Relaxed structures from a DFT study of CH3 adsorbed on Al/Rh-terminated RhAl(110) precovered with 7.9 CH3 per nm²

They can include metastable forms and reference structures, such as a clean host or a free molecule. Learned potentials proposed many of the starting structures, and made any amorphous part.

A slab (Al32C8H24Rh32), relaxed in rev-vdW-DF2 with the first 32 atoms held:
96
Lattice="10.3569 0 0 -3.4523 9.7646 0 0 0 22.5" pbc="T T F"
Rh 0.863 1.221 6
Al 3.452 1.221 6
Rh 6.042 1.221 6
Al 8.631 1.221 6
Al 0 3.662 6
Rh 2.589 3.662 6
Al 5.178 3.662 6
Rh 7.768 3.662 6
Rh -0.863 6.103 6
Al 1.726 6.103 6
Rh 4.315 6.103 6
Al 6.905 6.103 6
Al -1.726 8.544 6
Rh 0.863 8.544 6
Al 3.452 8.544 6
Rh 6.042 8.544 6
Al 0 0 8.114
Rh 2.589 0 8.114
Al 5.178 0 8.114
Rh 7.768 0 8.114
Rh -0.863 2.441 8.114
Al 1.726 2.441 8.114
Rh 4.315 2.441 8.114
Al 6.905 2.441 8.114
Al -1.726 4.882 8.114
Rh 0.863 4.882 8.114
Al 3.452 4.882 8.114
Rh 6.042 4.882 8.114
Rh -2.589 7.324 8.114
Al 0 7.324 8.114
Rh 2.589 7.324 8.114
Al 5.179 7.324 8.114
Rh 0.837 1.239 10.189
Rh 6.069 1.202 10.189
Rh 2.616 3.643 10.189
Rh 7.742 3.68 10.189
Rh -0.836 6.084 10.189
Rh 4.289 6.121 10.189
Rh 6.069 8.525 10.189
Rh 0.837 8.562 10.189
Al 3.453 1.22 10.271
Al 8.631 1.22 10.271
Al 0.001 3.662 10.271
Al 5.179 3.661 10.271
Al 1.726 6.102 10.271
Al 6.905 6.103 10.271
Al -1.726 8.543 10.271
Al 3.453 8.544 10.271
Rh 0.876 4.873 12.35
Rh -2.576 7.314 12.35
Rh 4.328 9.755 12.35
Al 0 0 12.36
Rh 2.577 0.008 12.351
Al 5.179 0 12.36
Al 1.726 2.441 12.36
Rh 4.328 2.432 12.35
Al 6.905 2.441 12.36
Rh 9.481 2.45 12.351
Al -1.726 4.883 12.36
Al 3.452 4.882 12.36
Rh 6.029 4.892 12.351
Al 0 7.323 12.36
Rh 2.577 7.332 12.351
Al 5.179 7.324 12.36
C 2.113 0.335 14.46
C 4.805 2.095 14.456
C 9.014 2.778 14.459
C 1.352 4.534 14.455
C 5.565 5.221 14.46
C -2.095 6.973 14.454
C 2.115 7.659 14.46
C 4.808 9.416 14.454
H 9.222 0.061 14.796
H 4.738 1.053 14.798
H 2.179 1.377 14.803
H 8.054 2.368 14.801
H 5.765 2.505 14.797
H 1.285 3.492 14.797
H -1.275 3.82 14.802
H 4.605 4.811 14.802
H 2.313 4.943 14.798
H 8.196 5.931 14.796
H 5.633 6.262 14.802
H 1.155 7.249 14.803
H -1.134 7.382 14.796
H 4.742 8.374 14.796
H 2.182 8.701 14.803
H -2.299 9.689 14.802
H 7.461 0.218 14.953
H -0.542 2.211 14.955
H 4.004 2.661 14.953
H 6.366 4.653 14.955
H 0.552 5.1 14.953
H 2.917 7.092 14.955
H 7.462 7.539 14.953
H -0.538 9.533 14.955

A slab (Al32C8H24Rh32), relaxed in rev-vdW-DF2 with the first 32 atoms held:
96
Lattice="10.3569 0 0 -3.4523 9.7646 0 0 0 22.5" pbc="T T F"
Rh 0.863 1.221 6
Al 3.452 1.221 6
Rh 6.042 1.221 6
Al 8.631 1.221 6
Al 0 3.662 6
Rh 2.589 3.662 6
Al 5.178 3.662 6
Rh 7.768 3.662 6
Rh -0.863 6.103 6
Al 1.726 6.103 6
Rh 4.315 6.103 6
Al 6.905 6.103 6
Al -1.726 8.544 6
Rh 0.863 8.544 6
Al 3.452 8.544 6
Rh 6.042 8.544 6
Al 0 0 8.114
Rh 2.589 0 8.114
Al 5.178 0 8.114
Rh 7.768 0 8.114
Rh -0.863 2.441 8.114
Al 1.726 2.441 8.114
Rh 4.315 2.441 8.114
Al 6.905 2.441 8.114
Al -1.726 4.882 8.114
Rh 0.863 4.882 8.114
Al 3.452 4.882 8.114
Rh 6.042 4.882 8.114
Rh -2.589 7.324 8.114
Al 0 7.324 8.114
Rh 2.589 7.324 8.114
Al 5.179 7.324 8.114
Rh 0.889 1.202 10.189
Rh 6.015 1.239 10.189
Rh 7.794 3.643 10.189
Rh 2.563 3.681 10.189
Rh -0.89 6.122 10.189
Rh 4.342 6.084 10.189
Rh 0.89 8.525 10.189
Rh 6.015 8.563 10.189
Al 3.451 1.22 10.271
Al 8.631 1.222 10.271
Al -0.002 3.661 10.271
Al 5.178 3.663 10.271
Al 1.726 6.104 10.271
Al 6.903 6.102 10.271
Al -1.726 8.546 10.271
Al 3.451 8.544 10.271
Rh -0.858 2.437 12.345
Rh 6.047 4.878 12.345
Rh 2.594 7.32 12.344
Rh -0.858 9.761 12.344
Al 5.17 0.004 12.36
Rh 7.747 0.014 12.355
Al 10.35 0.006 12.361
Al 1.718 2.445 12.361
Al 6.898 2.448 12.36
Rh 4.295 2.455 12.355
Rh 0.842 4.897 12.355
Al 3.446 4.889 12.361
Al 8.623 4.886 12.36
Al -0.007 7.33 12.36
Al 5.17 7.327 12.361
Rh 7.747 7.338 12.355
C -0.326 2.061 14.435
C 6.577 4.503 14.435
C 3.127 6.942 14.434
C -0.327 9.383 14.434
C 7.338 0.303 14.477
C 3.884 2.744 14.477
C 0.432 5.185 14.477
C 7.336 7.628 14.476
H 4.09 0.024 14.771
H 9.97 1.016 14.771
H 7.411 1.342 14.825
H 2.929 2.329 14.825
H 0.639 2.465 14.772
H 6.517 3.458 14.772
H 3.957 3.783 14.825
H -0.524 4.772 14.824
H 7.541 4.909 14.772
H 3.066 5.897 14.77
H 0.506 6.224 14.825
H 6.381 7.213 14.825
H 4.092 7.346 14.771
H -0.386 8.338 14.77
H -2.949 8.667 14.825
H 2.93 9.652 14.825
H 2.334 7.503 14.95
H 2.332 0.178 14.95
H 4.693 2.172 14.954
H 9.238 2.621 14.95
H 1.24 4.612 14.955
H 5.783 5.063 14.95
H -2.212 7.057 14.954
H 4.694 9.496 14.955

A slab (Al32C8H24Rh32), relaxed in rev-vdW-DF2 with the first 32 atoms held:
96
Lattice="10.3569 0 0 -3.4523 9.7646 0 0 0 22.5" pbc="T T F"
Rh 0.863 1.221 6
Al 3.452 1.221 6
Rh 6.042 1.221 6
Al 8.631 1.221 6
Al 0 3.662 6
Rh 2.589 3.662 6
Al 5.178 3.662 6
Rh 7.768 3.662 6
Rh -0.863 6.103 6
Al 1.726 6.103 6
Rh 4.315 6.103 6
Al 6.905 6.103 6
Al -1.726 8.544 6
Rh 0.863 8.544 6
Al 3.452 8.544 6
Rh 6.042 8.544 6
Al 0 0 8.114
Rh 2.589 0 8.114
Al 5.178 0 8.114
Rh 7.768 0 8.114
Rh -0.863 2.441 8.114
Al 1.726 2.441 8.114
Rh 4.315 2.441 8.114
Al 6.905 2.441 8.114
Al -1.726 4.882 8.114
Rh 0.863 4.882 8.114
Al 3.452 4.882 8.114
Rh 6.042 4.882 8.114
Rh -2.589 7.324 8.114
Al 0 7.324 8.114
Rh 2.589 7.324 8.114
Al 5.179 7.324 8.114
Rh 0.836 1.24 10.189
Rh 6.068 1.202 10.189
Rh 2.615 3.643 10.189
Rh 7.741 3.681 10.189
Rh -0.837 6.085 10.189
Rh 4.289 6.122 10.189
Rh 6.068 8.526 10.189
Rh 0.836 8.563 10.189
Al 3.452 1.221 10.271
Al 8.63 1.221 10.271
Al 0 3.662 10.271
Al 5.178 3.662 10.271
Al 1.726 6.103 10.271
Al 6.904 6.104 10.271
Al -1.727 8.544 10.271
Al 3.452 8.545 10.271
Rh 4.327 2.434 12.35
Rh 0.875 4.875 12.35
Al -0.001 0.001 12.36
Rh 2.576 0.01 12.351
Al 5.177 0.001 12.36
Al 1.725 2.442 12.36
Al 6.903 2.442 12.36
Rh 9.481 2.451 12.351
Al -1.727 4.883 12.36
Al 3.451 4.883 12.36
Rh 6.028 4.892 12.351
Rh -2.578 7.316 12.35
Al -0.001 7.324 12.36
Rh 2.576 7.333 12.351
Al 5.177 7.325 12.36
Rh 4.327 9.757 12.35
C 2.111 0.341 14.459
C 4.804 2.098 14.455
C 9.016 2.781 14.459
C 1.352 4.539 14.455
C 5.563 5.222 14.459
C -2.102 6.981 14.456
C 2.109 7.664 14.459
C 4.802 9.422 14.456
H 9.214 0.069 14.798
H 4.74 1.056 14.797
H 2.177 1.383 14.801
H 8.058 2.368 14.803
H 5.765 2.508 14.797
H 1.289 3.496 14.797
H -1.277 3.824 14.801
H 4.604 4.81 14.802
H 2.312 4.951 14.797
H 8.191 5.939 14.798
H 5.628 6.264 14.802
H 1.15 7.252 14.802
H -1.142 7.393 14.798
H 4.739 8.379 14.798
H 2.173 8.706 14.801
H -2.301 9.694 14.802
H 7.452 0.221 14.953
H -0.538 2.218 14.955
H 4.004 2.663 14.953
H 6.366 4.657 14.955
H 0.551 5.103 14.953
H 2.911 7.1 14.954
H 7.453 7.546 14.954
H -0.539 9.54 14.954

A slab (Al32C8H24Rh32), relaxed in rev-vdW-DF2 with the first 32 atoms held:
96
Lattice="10.3569 0 0 -3.4523 9.7646 0 0 0 22.5" pbc="T T F"
Rh 0.863 1.221 6
Al 3.452 1.221 6
Rh 6.042 1.221 6
Al 8.631 1.221 6
Al 0 3.662 6
Rh 2.589 3.662 6
Al 5.178 3.662 6
Rh 7.768 3.662 6
Rh -0.863 6.103 6
Al 1.726 6.103 6
Rh 4.315 6.103 6
Al 6.905 6.103 6
Al -1.726 8.544 6
Rh 0.863 8.544 6
Al 3.452 8.544 6
Rh 6.042 8.544 6
Al 0 0 8.114
Rh 2.589 0 8.114
Al 5.178 0 8.114
Rh 7.768 0 8.114
Rh -0.863 2.441 8.114
Al 1.726 2.441 8.114
Rh 4.315 2.441 8.114
Al 6.905 2.441 8.114
Al -1.726 4.882 8.114
Rh 0.863 4.882 8.114
Al 3.452 4.882 8.114
Rh 6.042 4.882 8.114
Rh -2.589 7.324 8.114
Al 0 7.324 8.114
Rh 2.589 7.324 8.114
Al 5.179 7.324 8.114
Rh 0.889 1.202 10.189
Rh 6.016 1.239 10.189
Rh 7.794 3.643 10.189
Rh 2.563 3.68 10.189
Rh -0.889 6.121 10.189
Rh 4.342 6.084 10.189
Rh 0.89 8.525 10.189
Rh 6.016 8.562 10.189
Al 3.454 1.221 10.271
Al 8.631 1.219 10.271
Al 0.002 3.662 10.271
Al 5.179 3.66 10.271
Al 1.727 6.101 10.271
Al 6.906 6.103 10.271
Al -1.725 8.543 10.271
Al 3.454 8.544 10.271
Rh 7.762 0.005 12.346
Rh 4.31 2.447 12.346
Rh 0.858 4.888 12.346
Rh 7.763 7.329 12.346
Rh -0.843 2.428 12.354
Al 1.733 2.438 12.36
Al 6.91 2.436 12.36
Al -1.719 4.879 12.36
Al 3.458 4.877 12.361
Rh 6.061 4.87 12.354
Al 0.006 7.318 12.36
Rh 2.609 7.311 12.354
Al 5.185 7.32 12.36
Al -3.446 9.759 12.361
Rh -0.843 9.752 12.354
Al 1.733 9.761 12.36
C 7.247 0.374 14.44
C 3.794 2.816 14.44
C 0.343 5.256 14.441
C 7.248 7.698 14.441
C -0.418 2.131 14.473
C 6.488 4.573 14.473
C 3.035 7.013 14.473
C -0.416 9.456 14.473
H 3.992 0.106 14.818
H 9.871 1.091 14.82
H 7.306 1.419 14.777
H 2.831 2.409 14.778
H 0.537 2.547 14.818
H 6.42 3.533 14.819
H 3.854 3.861 14.777
H -0.62 4.847 14.779
H 7.443 4.989 14.818
H 2.967 5.973 14.82
H 0.401 6.301 14.777
H 6.285 7.29 14.779
H 3.991 7.429 14.818
H -0.486 8.416 14.82
H -3.049 8.743 14.777
H 2.832 9.73 14.778
H 2.229 0.261 14.954
H 4.591 2.257 14.951
H 9.131 2.699 14.955
H 1.14 4.697 14.952
H 5.68 5.142 14.954
H -2.312 7.139 14.951
H 2.228 7.582 14.955
H 4.592 9.579 14.951

A slab (Al32C9H27Rh32), relaxed in rev-vdW-DF2 with the first 32 atoms held:
100
Lattice="10.3569 0 0 -3.4523 9.7646 0 0 0 22.5" pbc="T T F"
Rh 0.863 1.221 6
Al 3.452 1.221 6
Rh 6.042 1.221 6
Al 8.631 1.221 6
Al 0 3.662 6
Rh 2.589 3.662 6
Al 5.178 3.662 6
Rh 7.768 3.662 6
Rh -0.863 6.103 6
Al 1.726 6.103 6
Rh 4.315 6.103 6
Al 6.905 6.103 6
Al -1.726 8.544 6
Rh 0.863 8.544 6
Al 3.452 8.544 6
Rh 6.042 8.544 6
Al 0 0 8.114
Rh 2.589 0 8.114
Al 5.178 0 8.114
Rh 7.768 0 8.114
Rh -0.863 2.441 8.114
Al 1.726 2.441 8.114
Rh 4.315 2.441 8.114
Al 6.905 2.441 8.114
Al -1.726 4.882 8.114
Rh 0.863 4.882 8.114
Al 3.452 4.882 8.114
Rh 6.042 4.882 8.114
Rh -2.589 7.324 8.114
Al 0 7.324 8.114
Rh 2.589 7.324 8.114
Al 5.179 7.324 8.114
Rh 0.894 1.203 10.166
Rh 6.013 1.237 10.225
Al 8.633 1.227 10.235
Rh 7.792 3.616 10.206
Al 0.016 3.67 10.237
Rh 2.569 3.681 10.204
Rh -0.885 6.118 10.171
Rh 4.321 6.098 10.227
Al 6.908 6.088 10.238
Al -1.727 8.533 10.235
Rh 0.903 8.525 10.219
Rh 6.024 8.551 10.166
Al 3.45 1.224 10.27
Al 5.178 3.65 10.28
Al 1.744 6.117 10.283
Al 3.464 8.553 10.286
Rh 7.9 0.026 12.259
Rh -0.762 2.486 12.284
Al -1.722 4.877 12.317
Rh 0.839 4.932 12.309
Rh 6.1 4.854 12.328
Al -0.034 7.304 12.324
Al 5.25 7.333 12.335
Rh 7.76 7.289 12.283
Al -3.403 9.736 12.28
Rh -0.891 9.706 12.332
Al 1.731 2.427 12.386
Rh 4.261 2.445 12.373
Al 3.478 4.886 12.382
Al 1.69 9.748 12.354
Al 6.86 2.417 12.502
Rh 2.653 7.329 12.475
C 7.494 1.393 14.244
C 2.153 8.635 14.245
C 0.163 2.299 14.277
C 0.113 5.48 14.322
C 3.283 6.148 14.291
C 6.911 7.733 14.284
H 8.014 0.416 14.382
H 3.599 5.089 14.424
H 1.795 9.684 14.371
C 4.075 2.55 14.531
C 6.536 4.641 14.454
C -0.909 9.503 14.486
H 1.22 2.45 14.573
H -0.884 5.128 14.638
H 5.911 7.369 14.584
H 6.95 8.781 14.612
H -0.113 1.316 14.687
H 8.141 2.124 14.736
H 0.158 6.533 14.655
H 6.553 1.324 14.806
H -0.385 3.082 14.811
H 6.466 3.623 14.848
H 7.498 5.058 14.781
H 4.091 6.717 14.77
H 1.401 8.059 14.796
H -0.969 8.463 14.829
H 3.104 8.623 14.784
H 3.428 0.204 14.922
H 1.666 0.262 14.885
H 3.062 2.368 14.908
H 4.417 3.513 14.921
H 0.853 4.917 14.908
H 5.748 5.242 14.93
H 2.38 6.239 14.898
H 7.627 7.162 14.89
H 4.715 1.779 14.985

A slab (Al32C9H27Rh32), relaxed in rev-vdW-DF2 with the first 32 atoms held:
100
Lattice="10.3569 0 0 -3.4523 9.7646 0 0 0 22.5" pbc="T T F"
Rh 0.863 1.221 6
Al 3.452 1.221 6
Rh 6.042 1.221 6
Al 8.631 1.221 6
Al 0 3.662 6
Rh 2.589 3.662 6
Al 5.178 3.662 6
Rh 7.768 3.662 6
Rh -0.863 6.103 6
Al 1.726 6.103 6
Rh 4.315 6.103 6
Al 6.905 6.103 6
Al -1.726 8.544 6
Rh 0.863 8.544 6
Al 3.452 8.544 6
Rh 6.042 8.544 6
Al 0 0 8.114
Rh 2.589 0 8.114
Al 5.178 0 8.114
Rh 7.768 0 8.114
Rh -0.863 2.441 8.114
Al 1.726 2.441 8.114
Rh 4.315 2.441 8.114
Al 6.905 2.441 8.114
Al -1.726 4.882 8.114
Rh 0.863 4.882 8.114
Al 3.452 4.882 8.114
Rh 6.042 4.882 8.114
Rh -2.589 7.324 8.114
Al 0 7.324 8.114
Rh 2.589 7.324 8.114
Al 5.179 7.324 8.114
Rh 0.811 1.229 10.206
Al 3.436 1.219 10.238
Rh 6.053 1.207 10.166
Al 8.636 1.226 10.234
Rh 2.611 3.646 10.171
Al 0.002 3.68 10.238
Al 5.167 3.657 10.235
Rh 7.741 3.686 10.166
Rh -0.838 6.091 10.204
Rh 4.284 6.134 10.219
Rh 0.856 8.548 10.227
Rh 6.066 8.523 10.225
Al 1.733 6.124 10.283
Al 6.908 6.102 10.27
Al -1.738 8.54 10.281
Al 3.456 8.558 10.286
Rh 2.541 0.046 12.328
Al 5.163 0.071 12.334
Rh 7.747 0.134 12.259
Al 1.718 2.444 12.318
Rh 4.284 2.423 12.285
Al 6.86 2.478 12.279
Rh -0.856 2.551 12.285
Al 3.445 4.845 12.324
Rh 5.996 4.837 12.331
Rh 0.916 4.875 12.311
Al 8.615 4.882 12.386
Rh -2.569 7.273 12.372
Al -0.005 7.348 12.383
Al 5.174 7.284 12.354
Rh 2.573 7.386 12.475
Al 6.894 9.714 12.501
C 9.164 0.205 14.242
C 3.97 7.347 14.246
C 4.976 1.777 14.288
C 9.009 3.362 14.276
C 1.662 4.379 14.329
C 1.249 7.591 14.29
H 8.069 0.364 14.384
H 5.078 7.358 14.374
H 0.144 7.541 14.423
C 2.189 0.387 14.454
C 5.807 4.754 14.486
C -2.408 7.135 14.531
H 4.954 0.714 14.59
H 5.954 2.157 14.616
H 1.66 3.323 14.645
H -1.552 4.41 14.573
H 9.634 1.061 14.735
H 8.172 2.778 14.686
H 2.639 4.772 14.663
H 2.267 1.433 14.779
H -0.428 3.102 14.811
H 4.842 4.364 14.83
H 3.677 6.445 14.795
H 3.641 8.238 14.788
H 1.518 8.544 14.766
H 5.967 9.061 14.802
H -2.201 9.751 14.846
H 4.204 2.274 14.892
H 6.584 4.091 14.884
H 0.883 4.891 14.913
H 5.965 5.741 14.92
H 8.115 6.119 14.909
H 1.632 6.772 14.9
H -1.614 7.779 14.919
H -0.437 9.605 14.929
H 7.009 7.482 14.984

A slab (Al32C9H27Rh32), relaxed in rev-vdW-DF2 with the first 32 atoms held:
100
Lattice="10.3569 0 0 -3.4523 9.7646 0 0 0 22.5" pbc="T T F"
Rh 0.863 1.221 6
Al 3.452 1.221 6
Rh 6.042 1.221 6
Al 8.631 1.221 6
Al 0 3.662 6
Rh 2.589 3.662 6
Al 5.178 3.662 6
Rh 7.768 3.662 6
Rh -0.863 6.103 6
Al 1.726 6.103 6
Rh 4.315 6.103 6
Al 6.905 6.103 6
Al -1.726 8.544 6
Rh 0.863 8.544 6
Al 3.452 8.544 6
Rh 6.042 8.544 6
Al 0 0 8.114
Rh 2.589 0 8.114
Al 5.178 0 8.114
Rh 7.768 0 8.114
Rh -0.863 2.441 8.114
Al 1.726 2.441 8.114
Rh 4.315 2.441 8.114
Al 6.905 2.441 8.114
Al -1.726 4.882 8.114
Rh 0.863 4.882 8.114
Al 3.452 4.882 8.114
Rh 6.042 4.882 8.114
Rh -2.589 7.324 8.114
Al 0 7.324 8.114
Rh 2.589 7.324 8.114
Al 5.179 7.324 8.114
Rh 0.856 1.219 10.229
Rh 6.046 1.211 10.195
Al -0.002 3.63 10.236
Rh 2.622 3.636 10.176
Rh 7.727 3.682 10.183
Rh -0.829 6.08 10.176
Al 1.715 6.08 10.246
Rh 4.282 6.134 10.178
Al 6.904 6.136 10.236
Rh 0.872 8.536 10.182
Rh 6.044 8.545 10.222
Al 3.469 1.231 10.257
Al 8.636 1.195 10.284
Al 5.191 3.688 10.251
Al 3.444 8.538 10.276
Al -1.729 8.573 10.272
Rh 2.638 0.105 12.296
Rh 9.446 2.413 12.282
Rh 4.399 2.556 12.348
Rh 0.813 4.795 12.279
Al 3.44 4.89 12.284
Al 8.625 4.878 12.29
Rh 6.081 4.998 12.282
Rh 2.499 7.247 12.349
Rh -2.542 7.37 12.273
Al 1.717 2.457 12.404
Al 6.929 2.453 12.382
Al -0.041 7.303 12.358
Al 5.18 7.351 12.41
Al 1.692 9.75 12.398
Rh 4.256 9.718 12.371
Al 0.009 0.016 13.058
C 8.477 2.979 14.226
C -1.594 6.903 14.241
C 1.307 3.948 14.286
C 5.603 5.925 14.266
C 0.12 9.721 14.275
C 4.792 2.743 14.476
H 8.526 4.032 14.55
H -0.517 6.956 14.502
H 5.498 6.998 14.544
C 2.24 7.081 14.489
H 1.203 9.747 14.515
C 4.059 9.698 14.521
H 7.482 2.634 14.57
H 1.417 2.876 14.564
H -1.89 5.911 14.615
H 2.182 4.455 14.713
H 4.729 5.427 14.705
H 3.166 0.829 14.793
H 9.208 2.421 14.825
H 5.429 3.579 14.767
H 0.404 4.272 14.82
H 6.506 5.609 14.803
H 1.407 6.443 14.8
H -0.24 8.806 14.752
H 6.514 0.245 14.864
H 8.238 0.629 14.939
H 5.235 1.829 14.892
H 3.804 2.882 14.942
H 3.16 6.648 14.904
H -2.096 7.659 14.854
H 2.11 8.07 14.937
H 4.242 8.702 14.938
C 0.241 0.042 15.069
H -2.155 9.683 15.341
H -0.09 0.987 15.531
H 6.576 9.002 15.563

A slab (Al32C9H27Rh32), relaxed in rev-vdW-DF2 with the first 32 atoms held:
100
Lattice="10.3569 0 0 -3.4523 9.7646 0 0 0 22.5" pbc="T T F"
Rh 0.863 1.221 6
Al 3.452 1.221 6
Rh 6.042 1.221 6
Al 8.631 1.221 6
Al 0 3.662 6
Rh 2.589 3.662 6
Al 5.178 3.662 6
Rh 7.768 3.662 6
Rh -0.863 6.103 6
Al 1.726 6.103 6
Rh 4.315 6.103 6
Al 6.905 6.103 6
Al -1.726 8.544 6
Rh 0.863 8.544 6
Al 3.452 8.544 6
Rh 6.042 8.544 6
Al 0 0 8.114
Rh 2.589 0 8.114
Al 5.178 0 8.114
Rh 7.768 0 8.114
Rh -0.863 2.441 8.114
Al 1.726 2.441 8.114
Rh 4.315 2.441 8.114
Al 6.905 2.441 8.114
Al -1.726 4.882 8.114
Rh 0.863 4.882 8.114
Al 3.452 4.882 8.114
Rh 6.042 4.882 8.114
Rh -2.589 7.324 8.114
Al 0 7.324 8.114
Rh 2.589 7.324 8.114
Al 5.179 7.324 8.114
Rh 0.869 8.538 10.149
Rh 0.863 1.227 10.156
Al 3.453 1.215 10.215
Rh 6.026 1.234 10.173
Al 8.633 1.227 10.229
Rh 7.789 3.649 10.213
Rh 2.58 3.683 10.232
Rh -0.858 6.082 10.209
Rh 4.32 6.098 10.238
Al -1.741 8.545 10.203
Rh 6.017 8.536 10.192
Al 0.017 3.676 10.265
Al 5.185 3.661 10.291
Al 1.737 6.101 10.27
Al 6.883 6.116 10.319
Al 3.474 8.541 10.264
Rh -0.864 9.752 12.163
Rh 7.824 0.071 12.279
Rh 4.268 2.319 12.339
Al 1.721 2.402 12.323
Rh -0.81 2.45 12.273
Al 0.017 7.344 12.259
Rh -2.52 7.441 12.328
Rh 2.606 7.37 12.277
Al 1.743 9.725 12.334
Al 6.888 9.758 12.293
Al 6.888 2.41 12.396
Rh 6.072 4.843 12.389
Al -1.723 4.919 12.379
Al 3.495 4.859 12.383
Rh 0.877 4.91 12.462
Al 5.234 7.308 13.047
C 0.179 1.865 14.194
C 1.74 8.227 14.177
C 7.443 0.917 14.287
C 2.279 4.893 14.263
C -0.478 5.122 14.267
H 3.384 4.833 14.417
H -1.584 5.122 14.41
C -2.203 8.037 14.426
H 1.486 9.278 14.435
H 0.16 0.807 14.514
C 4.057 1.962 14.479
H 1.184 2.208 14.516
C 6.323 4.597 14.538
H 0.847 7.683 14.533
H 7.14 1.95 14.557
H -1.294 8.62 14.647
H -0.174 6.06 14.748
H 6.703 0.274 14.774
H 8.41 0.777 14.777
H 3.381 1.139 14.759
H -0.546 2.399 14.825
H 1.906 4.02 14.814
H 1.989 5.809 14.781
H 2.584 7.963 14.825
H 7.309 8.593 14.846
H 5.042 1.749 14.914
H 6.987 3.776 14.85
H -0.127 4.282 14.872
H 3.683 2.874 14.957
H 5.346 4.41 15.002
H 6.734 5.524 14.95
H -2.137 7.085 14.971
C 4.969 7.419 15.049
H 4.224 6.676 15.377
H 4.61 8.411 15.358
H 5.886 7.213 15.617

A slab (Al32C9H27Rh32), relaxed in rev-vdW-DF2 with the first 32 atoms held:
100
Lattice="10.3569 0 0 -3.4523 9.7646 0 0 0 22.5" pbc="T T F"
Rh 0.863 1.221 6
Al 3.452 1.221 6
Rh 6.042 1.221 6
Al 8.631 1.221 6
Al 0 3.662 6
Rh 2.589 3.662 6
Al 5.178 3.662 6
Rh 7.768 3.662 6
Rh -0.863 6.103 6
Al 1.726 6.103 6
Rh 4.315 6.103 6
Al 6.905 6.103 6
Al -1.726 8.544 6
Rh 0.863 8.544 6
Al 3.452 8.544 6
Rh 6.042 8.544 6
Al 0 0 8.114
Rh 2.589 0 8.114
Al 5.178 0 8.114
Rh 7.768 0 8.114
Rh -0.863 2.441 8.114
Al 1.726 2.441 8.114
Rh 4.315 2.441 8.114
Al 6.905 2.441 8.114
Al -1.726 4.882 8.114
Rh 0.863 4.882 8.114
Al 3.452 4.882 8.114
Rh 6.042 4.882 8.114
Rh -2.589 7.324 8.114
Al 0 7.324 8.114
Rh 2.589 7.324 8.114
Al 5.179 7.324 8.114
Rh 0.841 1.236 10.171
Rh 6.048 1.215 10.228
Al 8.634 1.204 10.238
Al -0.001 3.65 10.235
Rh 2.629 3.642 10.219
Rh 7.75 3.668 10.166
Rh -0.832 6.085 10.166
Rh 4.287 6.119 10.225
Al 6.907 6.109 10.234
Rh 6.066 8.498 10.206
Al -1.71 8.552 10.237
Rh 0.843 8.563 10.204
Al 3.47 1.234 10.283
Al 5.19 3.67 10.286
Al 1.724 6.106 10.27
Al 3.453 8.532 10.28
Rh 2.565 0.048 12.31
Al 1.692 2.421 12.324
Rh 9.487 2.406 12.284
Al 6.976 2.45 12.335
Rh 0.835 4.823 12.331
Al -1.677 4.853 12.279
Rh 6.173 4.908 12.259
Rh -2.488 7.367 12.284
Rh 4.374 9.734 12.328
Al -3.448 9.758 12.317
Al 5.204 0.003 12.382
Al 3.417 4.864 12.354
Al 0.005 7.309 12.386
Rh 2.535 7.326 12.372
Rh 4.379 2.445 12.475
Al 5.134 7.298 12.502
C 3.875 3.749 14.245
C 5.766 6.268 14.244
C 1.842 0.59 14.325
C 5.012 1.265 14.291
C 8.646 2.841 14.288
C -1.564 7.176 14.277
H 5.331 0.206 14.423
H 3.514 4.796 14.372
H 6.282 5.289 14.383
C 0.816 4.62 14.486
C 2.351 7.431 14.531
C 4.813 9.516 14.453
H 0.846 0.236 14.641
H 7.651 2.467 14.591
H 8.677 3.89 14.616
H -0.508 7.332 14.574
H 1.886 1.642 14.659
H -1.837 6.193 14.686
H 6.415 6.997 14.736
H 9.226 0.173 14.779
H 5.82 1.836 14.768
H 3.122 3.172 14.794
H 0.767 3.581 14.83
H 4.824 3.737 14.787
H 4.825 6.202 14.805
H -2.116 7.957 14.811
H 4.749 8.497 14.846
H 2.584 0.027 14.911
H 7.475 0.347 14.929
H 4.11 1.353 14.899
H 9.371 2.278 14.892
H -0.066 5.135 14.884
H 1.696 5.096 14.922
H 1.337 7.254 14.909
H 2.697 8.393 14.92
H 2.988 6.658 14.984
